Relaxed structures from a DFT study of F on O's site in amorphous In-Ga-Zn oxide (In:Ga:Zn = 1:1:2)

They can include metastable forms and reference structures, such as a clean host or a free molecule. Learned potentials proposed many of the starting structures, and made any amorphous part.

A periodic cell (FGa18In18O89Zn36, charge +1), relaxed in r2SCAN:
162
Lattice="12.801 0 0 0 12.801 0 0 0 12.801" pbc="T T T"
In 4.154 8.6 0.091
O 1.609 3.897 0.161
Zn 1.473 7.429 0.248
O 3.537 0.606 0.359
O 8.786 11.593 0.444
O 8.771 2.072 0.549
Zn 3.415 4.834 0.568
O 10.278 8.838 0.599
O 6.086 2.492 0.7
O 5.47 10.259 0.65
Zn 0.374 2.309 0.802
O 2.236 9.262 0.773
Zn 12.681 4.942 0.904
O 7.63 4.998 0.997
O 11.103 0.369 1.226
O 11.652 3.459 1.189
O 0.168 11.053 1.335
Zn 5.145 0.976 1.397
Ga 7.602 3.208 1.528
O 0.509 6.529 1.587
Zn 11.349 9.964 1.687
O 7.546 7.872 1.766
Zn 9.427 7.654 1.945
O 4.754 7.809 1.946
Ga 2.625 0.551 1.973
O 0.886 0.969 2.031
In 10.344 2.11 2.018
O 4.634 4.739 2.115
Zn 6.356 9.631 2.232
In 6.206 6.198 2.307
Zn 8.93 11.706 2.331
O 3.01 11.625 2.545
Ga 12.334 12.539 2.545
O 3.72 1.819 2.718
In 1.583 10.084 2.718
O 8.909 3.311 2.873
O 10.545 6.488 2.901
O 5.704 12.669 2.923
Ga 12.32 7.052 3.044
O 12.455 8.92 3.033
O 10.759 11.335 3.143
O 7.862 10.346 3.2
Ga 4.442 3.343 3.316
O 8.463 0.473 3.494
Ga 4.217 8.32 3.649
O 11.445 1.188 3.701
Ga 4.402 11.601 3.775
O 6.203 2.731 3.868
O 7.551 5.559 3.923
O 5.157 9.906 3.866
In 9.651 4.874 4.04
O 0.53 11.609 4.019
Ga 6.73 0.902 4.058
O 2.474 8.68 4.051
O 5.085 6.88 4.375
O 11.622 3.98 4.548
O 0.303 6.459 4.576
In 11.839 10.182 4.701
In 10.047 0.106 4.819
O 3.519 4.019 4.79
Ga 8.172 9.809 4.837
Ga 12.333 2.323 4.869
O 9.945 9.173 4.868
O 1.289 1.792 5.063
Zn 7.014 3.95 5.173
Zn 6.78 6.705 5.28
O 3.479 12.158 5.264
Zn 1.594 12.599 5.398
Zn 4.276 5.579 5.629
In 1.483 7.723 5.697
O 6.214 0.356 5.772
O 8.805 3.706 5.846
O 10.142 6.173 5.806
O 7.717 8.239 5.849
Ga 2.427 2.995 5.879
In 12.246 5.28 6.094
Ga 9.617 7.854 6.08
O 11.022 11.559 6.093
O 0.16 9.235 6.169
O 8.975 0.653 6.477
O 11.56 1.767 6.467
O 6.098 5.274 6.498
O 7.954 10.723 6.515
Zn 4.375 0.358 6.592
O 3.084 6.71 6.64
O 1.194 3.996 6.897
Ga 7.473 12.558 6.938
O 3.648 2.186 6.979
Zn 9.729 2.377 6.986
Zn 9.375 4.973 7.199
Zn 9.869 10.531 7.321
O 0.367 6.686 7.411
O 1.026 12.269 7.374
Zn 11.866 0.002 7.45
Zn 6.898 9.286 7.452
Zn 0.889 10.388 7.513
O 11.183 4.383 7.727
O 10.076 8.557 7.719
Zn 12.612 2.871 7.935
Zn 3.729 7.954 7.936
Zn 1.862 5.462 8.116
Zn 11.949 7.919 8.218
O 2.48 9.5 8.239
Zn 6.577 5.94 8.263
O 5.143 9.321 8.289
O 4.388 12.742 8.477
O 8.415 5.444 8.749
O 7.454 12.485 8.745
O 7.323 7.939 8.778
O 10.507 11.622 8.78
O 9.477 2.194 8.931
O 12.364 1.149 8.997
In 3.828 2.258 9
O 12.689 9.533 9.084
In 3.81 10.843 9.23
Zn 9.202 0.246 9.338
Zn 1.155 0.101 9.393
O 2.588 6.797 9.373
O 2.877 4.156 9.635
Zn 11.446 5.119 9.598
In 9.158 7.503 9.614
Zn 8.546 3.689 9.703
O 5.275 6.264 9.681
O 12.773 3.752 9.796
Zn 6.008 0.224 9.889
O 11.185 6.958 9.862
In 1.707 8.558 10.006
Ga 11.336 10.471 9.956
O 5.462 2.076 10.236
In 5.774 8.416 10.179
O 2.441 1.361 10.266
In 11.187 2.256 10.43
Ga 3.638 5.68 10.56
O 1.992 11.448 10.587
O 10.095 9.268 10.653
O 3.726 9.069 10.79
O 10.193 4.09 10.856
O 4.888 11.639 10.866
In 1.493 3.093 11.022
O 9.925 0.594 11.164
O 7.359 4.036 11.197
Zn 6.363 5.728 11.393
O 7.272 9.716 11.382
Zn 3.311 12.751 11.448
O 8.396 6.813 11.492
O 12.029 11.216 11.458
Ga 5.844 3.044 11.736
Zn 11.292 7.932 11.731
O 0.433 8.455 11.686
O 6.918 0.079 11.813
O 12.734 1.667 11.797
O 4.666 4.498 11.813
O 5.753 7.443 12.078
Zn 9.207 10.1 12.15
Ga 6.253 11.16 12.074
Zn 11.598 0.072 12.24
O 2.992 6.494 12.246
In 9.132 5.03 12.329
In 1.014 10.514 12.278
Ga 8.582 0.476 12.453
F 11 6.119 12.696
Zn 7.468 8.132 12.658

A periodic cell (FGa18In18O89Zn36, charge +1), relaxed in HSE06:
162
Lattice="12.801 0 0 0 12.801 0 0 0 12.801" pbc="T T T"
O 1.623 3.88 0.149
In 4.163 8.621 0.093
Zn 1.485 7.439 0.25
O 3.551 0.577 0.375
O 8.805 2.057 0.544
O 8.818 11.6 0.452
Zn 3.432 4.825 0.562
O 10.275 8.841 0.601
O 5.491 10.249 0.645
O 6.121 2.485 0.689
Zn 0.389 2.282 0.802
O 2.246 9.27 0.763
Zn 12.745 4.916 0.914
O 7.657 4.994 0.983
O 11.134 0.384 1.226
O 11.712 3.451 1.262
O 0.175 11.04 1.33
Zn 5.144 1.002 1.413
Ga 7.644 3.207 1.489
O 0.485 6.545 1.571
Zn 11.346 9.968 1.695
O 7.537 7.844 1.757
Zn 9.424 7.638 1.924
O 4.757 7.801 1.933
Ga 2.639 0.539 1.981
O 0.903 0.948 2.033
In 10.371 2.117 2.01
O 4.647 4.729 2.125
Zn 6.349 9.611 2.243
In 6.206 6.184 2.307
Zn 8.904 11.699 2.346
Ga 12.34 12.536 2.544
O 3.003 11.618 2.567
O 3.712 1.844 2.697
In 1.576 10.084 2.71
O 8.919 3.299 2.859
O 10.531 6.487 2.913
Ga 12.304 7.051 3.035
O 12.444 8.919 3.039
O 5.683 12.682 2.951
O 10.755 11.34 3.14
O 7.862 10.314 3.209
Ga 4.442 3.343 3.339
O 8.438 0.446 3.527
Ga 4.208 8.313 3.629
O 11.438 1.19 3.706
Ga 4.394 11.595 3.79
O 6.174 2.718 3.93
O 7.546 5.547 3.915
O 5.137 9.898 3.861
In 9.643 4.863 4.035
O 2.465 8.667 4.015
O 0.527 11.607 4.009
Ga 6.713 0.9 4.087
O 5.08 6.883 4.359
O 11.609 3.98 4.562
O 0.294 6.451 4.559
In 11.843 10.193 4.694
In 10.047 0.104 4.808
O 3.515 4.02 4.808
Ga 12.326 2.326 4.87
O 9.953 9.194 4.904
Ga 8.181 9.809 4.851
O 1.281 1.803 5.076
Zn 7.006 3.954 5.193
Zn 6.776 6.707 5.259
O 3.48 12.165 5.275
Zn 1.593 12.601 5.397
Zn 4.266 5.599 5.626
In 1.466 7.724 5.658
O 6.214 0.351 5.801
O 8.803 3.709 5.846
O 10.133 6.179 5.793
O 7.721 8.236 5.846
Ga 2.421 3 5.894
In 12.237 5.285 6.082
Ga 9.615 7.854 6.083
O 0.2 9.262 6.131
O 11.027 11.569 6.076
O 8.982 0.641 6.466
O 11.562 1.776 6.469
O 6.088 5.297 6.496
O 7.953 10.719 6.52
Zn 4.374 0.363 6.613
O 3.066 6.747 6.617
O 1.191 4.011 6.896
Ga 7.485 12.554 6.942
O 3.626 2.189 7.01
Zn 9.724 2.367 6.975
Zn 9.383 4.98 7.188
Zn 9.888 10.53 7.305
Zn 11.873 0.014 7.446
O 0.346 6.7 7.379
O 1.019 12.261 7.381
Zn 6.896 9.282 7.455
Zn 0.896 10.376 7.518
O 11.188 4.402 7.721
O 10.073 8.55 7.72
Zn 12.602 2.887 7.936
Zn 3.707 7.975 7.93
Zn 1.841 5.497 8.095
Zn 11.939 7.904 8.243
Zn 6.579 5.939 8.266
O 5.143 9.319 8.301
O 2.488 9.523 8.273
O 4.376 12.731 8.496
O 8.416 5.443 8.738
O 7.464 12.499 8.743
O 7.321 7.943 8.789
O 10.521 11.612 8.774
O 9.488 2.195 8.925
O 12.369 1.161 8.999
In 3.821 2.274 9.019
O 12.693 9.518 9.087
Zn 9.217 0.242 9.331
In 3.819 10.843 9.251
Zn 1.166 0.109 9.386
O 2.573 6.805 9.369
Zn 11.421 5.109 9.601
In 9.151 7.52 9.615
Zn 8.55 3.689 9.692
O 2.872 4.156 9.655
O 5.258 6.265 9.673
O 12.762 3.756 9.805
Zn 6.01 0.223 9.886
O 11.161 6.951 9.868
In 1.721 8.566 10.017
Ga 11.346 10.466 9.953
O 5.453 2.075 10.24
In 5.766 8.407 10.173
O 2.439 1.374 10.272
In 11.188 2.253 10.421
Ga 3.623 5.684 10.558
O 10.101 9.271 10.649
O 1.998 11.452 10.614
O 3.731 9.066 10.797
O 10.186 4.074 10.865
O 4.897 11.637 10.872
In 1.476 3.096 11.015
O 9.935 0.597 11.157
O 7.355 4.037 11.183
Zn 6.341 5.726 11.373
O 7.278 9.708 11.387
O 8.37 6.817 11.467
O 12.037 11.214 11.451
Zn 3.318 12.76 11.452
Ga 5.852 3.046 11.732
Zn 11.294 7.935 11.733
O 0.445 8.463 11.679
O 6.945 0.058 11.804
O 12.723 1.682 11.792
O 4.678 4.496 11.809
O 5.729 7.448 12.058
Ga 6.262 11.152 12.067
Zn 11.601 0.072 12.233
O 2.982 6.476 12.236
Zn 9.207 10.097 12.152
In 9.112 5.052 12.289
In 1.011 10.512 12.277
Ga 8.6 0.466 12.448
F 10.957 6.124 12.696
Zn 7.439 8.119 12.653

A periodic cell (FGa18In18O89Zn36, charge -1), relaxed in r2SCAN:
162
Lattice="12.801 0 0 0 12.801 0 0 0 12.801" pbc="T T T"
In 4.145 8.493 0.077
O 1.673 3.857 0.159
O 3.529 0.548 0.344
Zn 1.41 7.478 0.269
O 8.854 11.572 0.449
O 8.758 2.039 0.51
O 10.361 8.761 0.524
O 6.046 2.486 0.601
Zn 3.423 4.869 0.601
O 5.475 10.171 0.633
Zn 0.37 2.302 0.808
O 2.261 9.294 0.79
Zn 0.111 4.946 0.887
O 7.218 5.07 0.912
O 11.1 0.438 1.202
Ga 7.6 3.31 1.278
O 11.745 3.531 1.279
O 0.139 11.047 1.314
Zn 5.133 1.012 1.371
O 0.638 6.536 1.712
Zn 9.454 7.389 1.716
Zn 11.337 9.91 1.68
O 7.565 7.863 1.774
Ga 2.618 0.522 1.954
O 0.879 0.937 2.01
In 10.327 2.196 1.971
O 4.755 7.802 1.982
O 4.516 4.743 2.201
Zn 6.373 9.555 2.227
Zn 8.918 11.73 2.341
In 6.14 6.176 2.372
O 2.999 11.606 2.541
Ga 12.294 12.535 2.515
O 3.688 1.816 2.692
O 8.846 3.433 2.712
In 1.568 10.07 2.718
O 5.68 12.693 2.905
O 10.578 6.518 2.988
O 12.46 8.923 3.046
Ga 12.356 7.043 3.095
O 10.755 11.33 3.098
O 7.801 10.422 3.215
Ga 4.386 3.326 3.361
O 8.441 0.51 3.507
O 11.404 1.216 3.667
Ga 4.194 8.323 3.678
Ga 4.404 11.59 3.752
O 5.154 9.899 3.862
O 6.104 2.713 3.998
In 9.616 4.889 4.023
O 7.517 5.569 3.969
O 0.508 11.614 4.003
Ga 6.696 0.916 4.059
O 2.46 8.696 4.103
O 5.036 6.886 4.441
O 11.586 3.99 4.553
O 0.333 6.465 4.634
In 11.825 10.192 4.693
In 10.024 0.169 4.833
Ga 12.298 2.334 4.847
O 3.461 4.021 4.825
Ga 8.157 9.824 4.82
O 9.928 9.202 4.869
O 1.248 1.784 5.038
Zn 6.982 3.954 5.205
O 3.453 12.136 5.233
Zn 6.743 6.704 5.336
Zn 1.573 12.595 5.374
Zn 4.246 5.557 5.693
O 6.187 0.299 5.759
O 8.798 3.706 5.824
O 10.108 6.182 5.823
In 1.507 7.722 5.782
O 7.695 8.258 5.832
Ga 2.374 2.98 5.88
In 12.209 5.292 6.102
Ga 9.592 7.869 6.063
O 10.997 11.585 6.059
O 0.142 9.239 6.174
O 11.519 1.749 6.437
O 8.939 0.694 6.494
O 6.079 5.258 6.539
O 7.953 10.737 6.508
Zn 4.353 0.301 6.578
O 3.047 6.641 6.738
O 3.594 2.121 6.941
O 1.142 3.97 6.891
Ga 7.457 12.556 6.934
Zn 9.715 2.412 7.022
Zn 9.338 4.978 7.204
Zn 9.861 10.548 7.302
Zn 11.864 -0.001 7.437
O 0.331 6.682 7.423
O 1.016 12.257 7.356
Zn 6.897 9.301 7.452
Zn 0.947 10.373 7.505
O 11.152 4.372 7.725
O 10.056 8.596 7.69
Zn 12.581 2.864 7.925
Zn 3.816 7.74 8.128
Zn 1.788 5.406 8.175
Zn 11.935 7.98 8.16
O 2.505 9.377 8.205
Zn 6.548 5.921 8.345
O 5.177 9.355 8.307
O 4.362 12.693 8.457
O 10.506 11.666 8.74
O 7.456 12.507 8.741
O 8.398 5.468 8.75
O 7.338 7.947 8.77
O 12.346 1.156 8.987
In 3.757 2.202 8.955
O 9.473 2.251 8.964
O 12.695 9.573 9.059
In 3.815 10.78 9.209
Zn 9.204 0.297 9.316
Zn 1.102 0.067 9.424
O 4.975 6.485 9.364
O 2.902 4.118 9.577
Zn 11.487 5.164 9.608
O 2.324 6.671 9.559
In 9.154 7.507 9.622
O 0.005 3.779 9.748
Zn 8.59 3.783 9.839
O 11.182 7.013 9.78
Zn 6.003 0.175 9.89
Ga 11.362 10.542 9.929
In 1.69 8.563 9.999
In 5.808 8.399 10.18
O 2.377 1.344 10.258
O 5.261 1.921 10.31
In 11.178 2.307 10.421
O 2.039 11.429 10.537
Ga 3.638 5.698 10.569
O 10.135 9.338 10.621
O 3.736 9.02 10.775
O 10.243 4.16 10.889
O 4.892 11.591 10.852
In 1.504 3.123 11
O 7.152 3.985 11.026
O 9.926 0.597 11.144
O 7.297 9.695 11.384
O 12.147 11.346 11.354
Zn 3.363 12.784 11.386
O 8.528 6.835 11.532
Zn 11.386 7.996 11.624
Ga 5.698 3.064 11.653
O 0.475 8.582 11.697
O 6.933 0.007 11.806
O 12.712 1.733 11.792
O 4.542 4.516 11.782
Zn 6.757 5.656 11.863
O 5.795 7.353 12.01
Ga 6.235 11.108 12.072
Zn 11.589 0.107 12.226
F 12.018 6.082 12.176
Zn 9.227 10.063 12.154
O 3.001 6.566 12.339
In 1.074 10.58 12.281
Ga 8.587 0.438 12.434
In 9.825 5.291 12.644
Zn 7.485 8.124 12.666

A periodic cell (FGa18In18O89Zn36, charge -1), relaxed in HSE06:
162
Lattice="12.801 0 0 0 12.801 0 0 0 12.801" pbc="T T T"
O 1.677 3.851 0.14
In 4.147 8.496 0.074
Zn 1.417 7.478 0.27
O 3.534 0.52 0.36
O 8.768 2.029 0.521
O 10.359 8.759 0.522
O 8.876 11.578 0.452
O 6.067 2.471 0.593
Zn 3.429 4.859 0.591
O 5.49 10.154 0.623
Zn 0.4 2.294 0.81
O 2.263 9.298 0.782
Zn 0.108 4.944 0.869
O 7.187 5.054 0.919
O 11.117 0.448 1.203
Ga 7.615 3.309 1.271
O 0.142 11.034 1.313
Zn 5.125 1.025 1.383
O 11.807 3.51 1.361
O 0.607 6.545 1.7
Zn 9.45 7.362 1.696
Zn 11.333 9.907 1.688
O 7.556 7.845 1.768
Ga 2.626 0.508 1.964
O 0.89 0.915 2.003
In 10.35 2.207 1.955
O 4.751 7.788 1.968
O 4.507 4.738 2.211
Zn 6.369 9.538 2.231
Zn 8.898 11.72 2.349
In 6.132 6.164 2.367
Ga 12.296 12.532 2.511
O 2.988 11.597 2.564
O 3.677 1.828 2.682
O 8.866 3.43 2.703
In 1.559 10.066 2.709
O 5.657 12.699 2.93
O 10.563 6.522 3.006
Ga 12.339 7.042 3.091
O 12.452 8.923 3.054
O 10.751 11.335 3.099
O 7.799 10.397 3.226
Ga 4.38 3.324 3.372
O 8.418 0.482 3.532
O 11.393 1.22 3.671
Ga 4.184 8.316 3.657
Ga 4.394 11.581 3.766
O 5.135 9.89 3.853
O 6.093 2.705 4.014
In 9.614 4.885 4.021
O 7.514 5.56 3.958
O 0.502 11.614 3.994
Ga 6.681 0.91 4.079
O 2.452 8.682 4.071
O 5.034 6.889 4.423
O 11.574 3.993 4.572
O 0.32 6.462 4.625
In 11.831 10.202 4.69
In 10.024 0.161 4.816
Ga 12.289 2.338 4.845
O 3.469 4.011 4.844
Ga 8.165 9.824 4.833
O 9.935 9.221 4.897
O 1.239 1.796 5.048
Zn 6.98 3.96 5.206
O 3.455 12.143 5.245
Zn 6.741 6.709 5.31
Zn 1.571 12.598 5.371
Zn 4.237 5.576 5.685
In 1.493 7.721 5.749
O 6.188 0.311 5.785
O 8.794 3.711 5.825
O 10.101 6.19 5.817
O 7.699 8.257 5.83
Ga 2.368 2.983 5.894
O 11.001 11.594 6.043
In 12.203 5.298 6.097
Ga 9.593 7.873 6.066
O 0.183 9.264 6.142
O 11.525 1.759 6.441
O 8.949 0.683 6.475
O 6.073 5.277 6.528
O 7.95 10.737 6.513
Zn 4.35 0.307 6.601
O 3.037 6.678 6.715
O 1.142 3.986 6.889
Ga 7.469 12.559 6.935
O 3.568 2.123 6.976
Zn 9.711 2.402 7.008
Zn 9.346 4.983 7.198
Zn 9.876 10.55 7.29
Zn 11.866 0.01 7.434
O 0.317 6.696 7.403
O 1.009 12.25 7.364
Zn 6.897 9.298 7.458
Zn 0.956 10.361 7.514
O 11.157 4.392 7.719
O 10.057 8.595 7.688
Zn 12.572 2.877 7.918
Zn 3.801 7.747 8.134
Zn 1.773 5.433 8.166
Zn 11.926 7.969 8.187
O 2.517 9.403 8.243
Zn 6.546 5.918 8.338
O 5.181 9.352 8.324
O 4.349 12.679 8.475
O 8.393 5.466 8.741
O 10.518 11.66 8.738
O 7.461 12.53 8.736
O 7.341 7.95 8.777
O 12.352 1.164 8.99
In 3.754 2.227 8.977
O 9.482 2.253 8.954
O 12.699 9.563 9.065
In 3.83 10.778 9.231
Zn 9.215 0.298 9.315
Zn 1.125 0.079 9.406
O 4.974 6.483 9.362
O 2.337 6.693 9.545
O 2.894 4.128 9.597
Zn 11.473 5.156 9.612
In 9.143 7.512 9.63
O 0.004 3.779 9.743
Zn 8.594 3.786 9.833
O 11.154 7.006 9.785
Zn 6.002 0.178 9.89
Ga 11.368 10.538 9.929
In 1.708 8.573 10.013
In 5.807 8.385 10.176
O 2.38 1.361 10.264
O 5.268 1.936 10.299
In 11.181 2.306 10.408
Ga 3.638 5.704 10.57
O 10.141 9.338 10.616
O 2.039 11.434 10.569
O 3.746 9.021 10.783
O 10.246 4.143 10.887
O 4.898 11.595 10.86
In 1.487 3.129 10.993
O 7.163 3.975 11.033
O 9.928 0.61 11.143
O 7.301 9.687 11.388
O 12.138 11.337 11.363
Zn 3.36 12.787 11.393
O 8.502 6.835 11.512
Zn 11.392 7.994 11.623
Ga 5.709 3.064 11.654
O 0.485 8.588 11.688
O 12.701 1.753 11.79
O 4.556 4.518 11.776
O 6.954 12.787 11.8
Zn 6.753 5.647 11.868
O 5.776 7.351 11.994
F 12.091 6.065 12.125
Ga 6.242 11.098 12.065
Zn 11.593 0.118 12.218
Zn 9.231 10.061 12.153
O 3.002 6.563 12.327
In 1.062 10.576 12.282
Ga 8.597 0.435 12.435
In 9.827 5.303 12.619
Zn 7.461 8.11 12.662

A periodic cell (Ga18In18O90Zn36), relaxed in r2SCAN:
162
Lattice="12.801 0 0 0 12.801 0 0 0 12.801" pbc="T T T"
O 1.942 3.647 0.111
O 10.555 6.333 0.11
In 4.11 8.577 0.096
O 3.548 0.528 0.334
Zn 1.425 7.306 0.266
O 8.663 11.606 0.421
O 8.76 2.086 0.476
O 6.058 2.486 0.601
Zn 3.474 4.758 0.565
O 10.288 8.986 0.607
O 5.476 10.24 0.628
O 7.442 5.039 0.808
O 2.202 9.21 0.807
Zn 0.494 2.576 0.873
O 11.014 0.304 1.24
Zn 11.753 5.28 1.208
Zn 5.128 0.992 1.359
Ga 7.575 3.254 1.377
O 11.695 3.461 1.405
O 0.175 11.067 1.364
O 0.408 6.467 1.595
Zn 9.576 7.439 1.628
O 7.647 7.812 1.716
Zn 11.347 9.995 1.754
Ga 2.596 0.569 1.921
O 0.857 1.004 1.954
In 10.293 2.087 1.993
O 4.826 7.863 1.977
O 4.683 4.742 2.118
Zn 6.364 9.612 2.215
In 6.235 6.225 2.326
Zn 8.939 11.714 2.293
O 2.993 11.649 2.535
Ga 12.337 12.576 2.528
O 3.705 1.846 2.654
O 8.875 3.426 2.714
In 1.594 10.092 2.74
O 10.666 6.395 2.891
O 5.699 12.697 2.891
Ga 12.425 7.088 3.129
O 12.479 8.947 3.078
O 7.838 10.388 3.191
O 10.738 11.348 3.193
Ga 4.443 3.344 3.311
O 8.48 0.529 3.434
O 11.432 1.201 3.685
Ga 4.227 8.343 3.679
Ga 4.403 11.624 3.743
O 6.177 2.722 3.903
O 7.549 5.566 3.929
O 5.158 9.934 3.861
Ga 6.741 0.909 4.029
In 9.645 4.862 4.04
O 0.519 11.637 4.021
O 2.481 8.683 4.091
O 5.062 6.893 4.419
O 11.611 3.981 4.57
O 0.394 6.47 4.641
In 11.862 10.196 4.739
In 10.049 0.076 4.779
Ga 12.33 2.324 4.85
O 3.513 4.024 4.778
Ga 8.196 9.797 4.799
O 9.968 9.179 4.884
O 1.287 1.789 5.028
Zn 6.993 3.949 5.18
O 3.472 12.157 5.236
Zn 6.766 6.696 5.305
Zn 1.595 12.603 5.393
O 6.216 0.319 5.731
Zn 4.263 5.569 5.665
O 8.809 3.692 5.8
O 10.14 6.175 5.795
In 1.547 7.734 5.812
O 7.719 8.241 5.819
Ga 2.422 2.988 5.853
In 12.251 5.282 6.097
Ga 9.609 7.853 6.077
O 11.017 11.564 6.111
O 0.176 9.23 6.193
O 8.96 0.669 6.404
O 11.585 1.748 6.46
O 6.097 5.253 6.505
O 7.97 10.716 6.485
Zn 4.388 0.322 6.571
O 3.077 6.635 6.741
O 3.638 2.148 6.935
Zn 9.75 2.366 6.95
O 1.184 3.966 6.882
Ga 7.486 12.545 6.897
Zn 9.362 4.965 7.17
Zn 9.864 10.518 7.324
O 0.335 6.665 7.442
Zn 6.873 9.305 7.422
O 1.034 12.234 7.372
Zn 11.869 12.782 7.454
Zn 0.924 10.353 7.552
O 11.165 4.353 7.7
O 10.074 8.55 7.717
Zn 12.613 2.837 7.916
Zn 1.801 5.386 8.173
Zn 3.798 7.729 8.168
Zn 11.939 7.912 8.248
O 2.484 9.361 8.234
Zn 6.546 5.953 8.301
O 5.164 9.347 8.312
O 4.361 12.686 8.448
O 8.38 5.417 8.704
O 7.323 7.934 8.721
O 7.457 12.478 8.701
O 10.498 11.601 8.789
O 9.488 2.155 8.888
O 12.37 1.114 9.005
In 3.789 2.212 8.955
O 12.676 9.532 9.108
In 3.792 10.769 9.211
Zn 9.196 0.225 9.333
Zn 1.15 0.035 9.381
O 5.014 6.468 9.421
O 2.349 6.681 9.524
Zn 8.552 3.657 9.628
O 2.916 4.107 9.615
Zn 11.473 5.105 9.551
In 9.142 7.52 9.587
O 0.015 3.741 9.742
Zn 5.976 0.171 9.827
O 11.149 6.93 9.859
In 1.661 8.543 10.042
Ga 11.326 10.469 9.99
O 5.457 2.045 10.14
O 2.426 1.292 10.234
In 5.815 8.423 10.177
In 11.192 2.245 10.411
Ga 3.611 5.681 10.565
O 1.968 11.377 10.583
O 10.086 9.255 10.661
O 10.21 4.08 10.777
O 3.691 9.028 10.786
O 4.876 11.599 10.841
In 1.507 3.044 11.003
O 9.931 0.576 11.149
O 7.373 3.991 11.12
O 8.193 6.826 11.357
O 7.269 9.726 11.356
Zn 3.293 12.689 11.425
O 12.031 11.256 11.47
Ga 5.85 3.011 11.619
O 6.9 0.09 11.731
O 4.74 4.54 11.727
O 0.388 8.414 11.73
Zn 6.383 5.685 11.766
Zn 11.241 7.859 11.791
O 12.675 1.775 11.869
O 5.705 7.463 12.059
Ga 6.251 11.169 12.062
In 9.088 5.091 12.168
Zn 9.216 10.128 12.155
Zn 11.648 0.134 12.271
O 3.02 6.469 12.312
In 0.972 10.46 12.308
Ga 8.558 0.48 12.4
Zn 7.433 8.179 12.65
